Relaxed structures from a DFT study of B in place of Ga paired with Sc in place of Ga at the 180° domain wall on (10-10) in wurtzite GaN

They can include metastable forms and reference structures, such as a clean host or a free molecule. Learned potentials proposed many of the starting structures, and made any amorphous part.

The defect with the wall at one place (BGa106N108Sc), relaxed in r2SCAN+rVV10:
216
Lattice="10.3488 0 0 0 9.5308 0 0.0003 1.5883 24.8542" pbc="T T T"
N 2.856 2.295 0.97
Ga 4.837 2.294 0.978
N 8.033 2.293 0.97
Ga 10.012 2.295 0.984
N 2.857 5.471 0.97
Ga 4.837 5.471 0.978
N 8.033 5.472 0.969
Ga 10.012 5.47 0.983
N 2.857 8.649 0.969
Ga 4.837 8.648 0.978
N 8.033 8.648 0.97
Ga 10.012 8.649 0.981
Ga 7.407 3.883 1.848
N 0.29 0.706 1.873
Ga 2.232 0.706 1.853
N 5.465 0.706 1.866
Ga 7.407 0.705 1.852
N 0.29 3.883 1.877
Ga 2.232 3.883 1.855
N 5.464 3.883 1.866
N 0.29 7.06 1.873
Ga 2.232 7.06 1.853
N 5.465 7.06 1.866
Ga 7.407 7.06 1.851
N 2.868 0.706 3.699
Ga 4.815 0.706 3.705
N 8.043 0.705 3.695
Ga 9.99 0.705 3.714
N 2.867 3.883 3.701
Ga 4.814 3.883 3.705
N 8.045 3.883 3.689
Ga 9.991 3.883 3.72
N 2.868 7.06 3.698
Ga 4.815 7.06 3.705
N 8.043 7.061 3.695
Ga 9.99 7.061 3.713
N 0.283 2.29 4.634
Ga 2.233 2.293 4.619
N 5.457 2.295 4.616
Ga 7.409 2.298 4.605
N 0.283 5.476 4.634
Ga 2.233 5.473 4.619
N 5.457 5.471 4.615
Ga 7.409 5.468 4.605
N 0.281 8.648 4.631
Ga 2.233 8.648 4.617
N 5.458 8.648 4.615
Ga 7.409 8.648 4.613
N 8.047 2.301 6.436
N 8.047 5.465 6.435
N 2.869 2.292 6.458
Ga 4.819 2.295 6.454
Ga 9.995 2.285 6.477
N 2.869 5.474 6.458
Ga 4.82 5.471 6.454
Ga 9.995 5.481 6.477
N 2.874 8.649 6.452
Ga 4.823 8.649 6.453
N 8.041 8.648 6.453
Ga 9.991 8.648 6.472
N 0.286 0.69 7.412
Ga 2.233 0.7 7.376
N 5.454 0.707 7.372
Ga 7.407 0.721 7.355
N 0.282 3.883 7.382
Ga 2.231 3.883 7.372
N 5.462 3.883 7.368
Ga 7.413 3.883 7.366
Ga 7.407 7.045 7.355
N 0.286 7.076 7.412
Ga 2.233 7.066 7.376
N 5.454 7.059 7.372
N 2.844 0.689 9.219
Ga 4.808 0.693 9.211
N 8.081 0.788 9.158
N 2.881 3.883 9.204
Ga 4.828 3.883 9.204
N 8.047 3.883 9.207
Ga 9.997 3.883 9.221
N 8.081 6.978 9.158
N 2.845 7.078 9.219
Ga 4.808 7.073 9.211
Ga 10.015 0.703 9.267
Ga 10.015 7.063 9.267
N 0.305 2.304 10.131
Ga 2.244 2.298 10.117
N 5.454 2.291 10.118
Ga 7.402 2.31 10.115
N 0.305 5.462 10.131
Ga 2.244 5.469 10.117
N 5.454 5.475 10.118
Ga 7.402 5.456 10.115
N 5.45 8.649 10.119
Ga 2.166 8.649 10.164
Sc 7.533 8.649 10.195
N 0.167 8.649 10.378
N 2.919 8.649 11.949
Ga 10.011 2.237 11.956
N 2.883 2.276 11.961
Ga 4.839 2.277 11.968
N 8.074 2.291 11.957
N 2.883 5.491 11.961
Ga 4.839 5.489 11.968
N 8.074 5.475 11.957
Ga 10.011 5.529 11.956
Ga 4.84 8.649 11.958
B 9.996 8.649 12.04
N 8.4 8.649 12.121
N 0.219 7.279 12.729
N 0.219 10.018 12.729
N 0.277 3.883 12.821
Ga 2.263 3.883 12.828
N 5.454 3.883 12.832
Ga 7.441 3.883 12.839
Ga 2.212 7.098 12.8
N 5.531 7.077 12.819
Ga 2.212 10.2 12.8
N 5.531 10.22 12.819
Ga 7.536 7.079 12.88
Ga 7.536 10.218 12.88
Ga 0.294 7.103 14.717
N 2.273 7.059 14.739
Ga 0.294 10.195 14.717
N 2.273 10.238 14.739
Ga 0.335 3.883 14.764
N 2.313 3.883 14.768
Ga 5.501 3.883 14.774
N 7.48 3.883 14.781
Ga 5.521 7.064 14.766
N 7.491 7.058 14.811
Ga 5.521 10.233 14.766
N 7.491 10.239 14.811
Ga 2.926 2.284 15.631
N 4.87 2.286 15.65
N 10.054 2.277 15.623
Ga 2.926 5.482 15.63
N 4.87 5.48 15.65
N 10.054 5.489 15.622
Ga 2.917 8.649 15.623
N 4.865 8.649 15.648
Ga 8.114 2.302 15.665
Ga 8.114 5.464 15.665
Ga 8.109 8.649 15.682
N 10.041 8.648 15.673
Ga 0.353 2.285 17.475
N 2.298 2.291 17.479
Ga 5.523 2.293 17.492
N 7.472 2.297 17.502
Ga 0.353 5.481 17.475
N 2.298 5.475 17.479
Ga 5.523 5.473 17.492
N 7.472 5.469 17.502
Ga 0.356 8.648 17.498
N 2.301 8.648 17.477
Ga 5.516 8.648 17.494
N 7.463 8.648 17.512
Ga 2.932 3.883 18.392
N 4.883 3.883 18.402
Ga 8.111 3.883 18.412
N 10.063 3.883 18.384
Ga 2.934 7.06 18.398
N 4.883 7.059 18.407
Ga 8.108 7.059 18.414
N 10.059 7.059 18.405
Ga 2.934 10.236 18.398
N 4.883 10.237 18.407
Ga 8.108 10.238 18.414
N 10.059 10.238 18.405
Ga 0.35 3.883 20.232
N 2.301 3.883 20.233
Ga 5.524 3.883 20.242
N 7.475 3.883 20.248
Ga 0.35 7.058 20.244
N 2.3 7.06 20.238
Ga 5.524 7.06 20.246
Ga 0.35 10.238 20.244
N 2.3 10.236 20.238
Ga 5.524 10.237 20.246
N 7.474 7.059 20.25
N 7.474 10.238 20.25
Ga 2.942 2.295 21.148
Ga 2.943 5.47 21.148
N 4.889 2.295 21.16
Ga 8.118 2.295 21.157
N 10.065 2.297 21.158
N 4.889 5.47 21.16
Ga 8.118 5.47 21.157
N 10.065 5.468 21.158
Ga 2.943 8.648 21.151
N 4.889 8.648 21.162
Ga 8.118 8.648 21.157
N 10.065 8.648 21.161
Ga 0.354 2.296 23.005
N 2.296 2.295 22.989
Ga 5.528 2.295 23.006
N 7.47 2.295 22.995
Ga 0.355 5.47 23.005
N 2.296 5.471 22.989
Ga 5.528 5.471 23.006
N 7.47 5.471 22.995
Ga 0.354 8.648 23.007
N 2.296 8.648 22.991
Ga 5.528 8.648 23.007
N 7.47 8.648 22.995
Ga 2.923 3.883 23.879
N 4.902 3.883 23.889
Ga 8.099 3.882 23.882
N 10.079 3.883 23.892
Ga 2.922 7.059 23.879
N 4.902 7.059 23.888
Ga 8.099 7.06 23.882
N 10.079 7.059 23.891
Ga 2.923 10.237 23.879
N 4.902 10.237 23.888
Ga 8.098 10.237 23.882
N 10.079 10.237 23.89

The defect with the wall at one place (BGa106N108Sc), relaxed in r2SCAN+rVV10:
216
Lattice="10.3488 0 0 0 9.5308 0 0.0003 1.5883 24.8542" pbc="T T T"
N 2.854 2.295 0.971
Ga 4.834 2.295 0.981
N 8.03 2.294 0.968
Ga 10.01 2.295 0.984
N 2.854 5.471 0.97
Ga 4.834 5.471 0.98
N 8.03 5.472 0.967
Ga 10.01 5.47 0.983
N 2.854 8.649 0.97
Ga 4.834 8.649 0.98
N 8.031 8.649 0.968
Ga 10.01 8.649 0.981
Ga 7.404 0.705 1.85
Ga 7.404 3.883 1.846
Ga 7.404 7.061 1.849
N 0.287 0.706 1.873
Ga 2.228 0.706 1.853
N 5.462 0.706 1.868
N 0.287 3.883 1.877
Ga 2.228 3.883 1.855
N 5.461 3.883 1.868
N 0.287 7.06 1.872
Ga 2.228 7.06 1.853
N 5.461 7.06 1.867
N 2.862 0.706 3.699
Ga 4.809 0.706 3.706
N 8.038 0.705 3.694
Ga 9.984 0.705 3.713
N 2.861 3.883 3.702
Ga 4.808 3.883 3.706
N 8.04 3.883 3.687
Ga 9.986 3.883 3.72
N 2.862 7.06 3.699
Ga 4.809 7.06 3.706
N 8.038 7.061 3.693
Ga 9.984 7.061 3.713
N 0.277 2.29 4.634
Ga 2.227 2.293 4.62
N 5.45 2.295 4.617
Ga 7.402 2.298 4.603
N 0.277 5.476 4.634
Ga 2.227 5.473 4.619
N 5.45 5.472 4.616
Ga 7.402 5.468 4.603
N 0.275 8.648 4.631
Ga 2.227 8.648 4.618
N 5.452 8.648 4.616
Ga 7.403 8.648 4.611
N 8.039 2.302 6.432
N 8.039 5.464 6.432
N 2.86 2.292 6.459
Ga 4.811 2.295 6.454
Ga 9.987 2.285 6.476
N 2.86 5.474 6.459
Ga 4.811 5.471 6.454
Ga 9.987 5.481 6.476
N 2.866 8.649 6.453
Ga 4.814 8.648 6.453
N 8.033 8.648 6.45
Ga 9.983 8.648 6.471
N 0.278 0.689 7.412
Ga 2.225 0.7 7.377
N 5.445 0.707 7.374
Ga 7.399 0.722 7.352
N 0.274 3.883 7.38
Ga 2.223 3.883 7.373
N 5.453 3.883 7.368
Ga 7.404 3.883 7.362
Ga 7.399 7.045 7.352
N 0.278 7.077 7.412
Ga 2.225 7.066 7.377
N 5.445 7.059 7.374
N 2.834 0.688 9.22
Ga 4.796 0.693 9.211
N 8.074 0.792 9.152
N 2.87 3.883 9.206
Ga 4.815 3.883 9.203
N 8.037 3.883 9.201
Ga 9.986 3.883 9.215
N 8.074 6.974 9.152
N 2.834 7.078 9.22
Ga 4.796 7.073 9.211
Ga 10.005 0.704 9.266
Ga 10.005 7.063 9.266
N 0.295 2.305 10.129
Ga 2.236 2.297 10.125
N 5.444 2.291 10.12
Ga 7.395 2.312 10.114
N 0.295 5.461 10.129
Ga 2.236 5.469 10.125
N 5.444 5.475 10.12
Ga 7.395 5.454 10.114
N 5.439 8.649 10.124
Ga 2.161 8.649 10.172
Sc 7.527 8.649 10.184
N 0.157 8.649 10.386
Ga 9.999 2.24 11.946
Ga 9.999 5.526 11.946
N 2.863 2.275 11.966
Ga 4.829 2.279 11.963
N 8.052 2.292 11.952
N 2.863 5.491 11.966
Ga 4.829 5.487 11.963
N 8.052 5.474 11.952
N 2.897 8.649 11.954
Ga 4.826 8.649 11.954
B 9.989 8.649 12.024
N 8.379 8.648 12.098
N 0.28 3.883 12.847
Ga 2.183 7.101 12.838
N 0.214 7.275 12.751
N 0.214 10.022 12.751
Ga 2.183 10.196 12.838
Ga 2.231 3.883 12.856
N 5.458 3.883 12.863
Ga 7.409 3.883 12.861
N 5.52 7.077 12.858
Ga 7.487 7.079 12.886
N 5.52 10.22 12.858
Ga 7.487 10.218 12.885
N 2.888 3.883 14.689
Ga 4.827 3.883 14.708
N 8.058 3.883 14.699
Ga 10 3.883 14.69
N 2.881 7.066 14.667
Ga 4.832 7.064 14.692
N 8.067 7.056 14.73
Ga 10.002 7.103 14.657
N 2.881 10.231 14.667
Ga 4.832 10.233 14.692
N 8.067 10.241 14.73
Ga 10.002 10.194 14.657
N 0.283 2.271 15.533
N 0.283 5.495 15.533
Ga 2.262 2.288 15.56
N 5.449 2.291 15.584
Ga 7.432 2.298 15.59
Ga 2.262 5.478 15.56
N 5.449 5.476 15.585
Ga 7.432 5.468 15.59
N 0.29 8.648 15.586
Ga 2.265 8.649 15.576
N 5.446 8.648 15.59
Ga 7.428 8.648 15.595
Ga 0.335 2.285 17.495
N 2.314 2.292 17.504
Ga 5.509 2.294 17.529
N 7.488 2.296 17.529
Ga 0.335 5.481 17.495
N 2.314 5.474 17.504
Ga 5.509 5.472 17.529
N 7.488 5.47 17.529
Ga 0.34 8.648 17.524
N 2.322 8.648 17.518
Ga 5.506 8.648 17.534
N 7.485 8.648 17.533
Ga 2.938 3.883 18.386
N 4.88 3.883 18.413
Ga 8.121 3.883 18.402
N 10.064 3.883 18.384
Ga 2.942 7.057 18.396
N 4.882 7.058 18.418
Ga 8.118 7.059 18.403
N 10.06 7.058 18.407
Ga 2.942 10.239 18.396
N 4.882 10.239 18.418
Ga 8.118 10.238 18.403
N 10.06 10.239 18.407
Ga 0.36 3.883 20.236
N 2.306 3.883 20.235
N 7.482 3.883 20.245
Ga 0.36 7.058 20.249
N 2.307 7.059 20.241
N 7.482 7.059 20.248
Ga 0.36 10.239 20.249
N 2.307 10.238 20.241
N 7.482 10.237 20.248
Ga 5.534 3.883 20.253
Ga 5.534 7.059 20.257
Ga 5.534 10.237 20.257
Ga 2.946 2.296 21.149
Ga 2.947 5.47 21.149
N 4.894 2.296 21.164
Ga 8.122 2.295 21.154
N 10.07 2.298 21.157
N 4.894 5.47 21.164
Ga 8.122 5.471 21.154
N 10.07 5.468 21.157
Ga 2.947 8.648 21.15
N 4.894 8.648 21.165
Ga 8.122 8.648 21.154
N 10.07 8.648 21.159
Ga 0.357 2.296 23.006
N 2.298 2.295 22.99
Ga 5.531 2.295 23.011
N 7.473 2.295 22.993
Ga 0.357 5.47 23.006
N 2.298 5.47 22.99
Ga 5.531 5.471 23.011
N 7.473 5.471 22.994
Ga 0.357 8.648 23.008
N 2.298 8.648 22.991
Ga 5.531 8.648 23.011
N 7.473 8.648 22.993
Ga 2.924 3.883 23.881
N 4.904 3.883 23.891
Ga 8.1 3.883 23.88
N 10.08 3.883 23.892
Ga 2.924 7.059 23.88
N 4.904 7.059 23.891
Ga 8.101 7.06 23.88
N 10.081 7.059 23.89
Ga 2.924 10.237 23.879
N 4.904 10.237 23.89
Ga 8.1 10.237 23.88
N 10.08 10.238 23.889
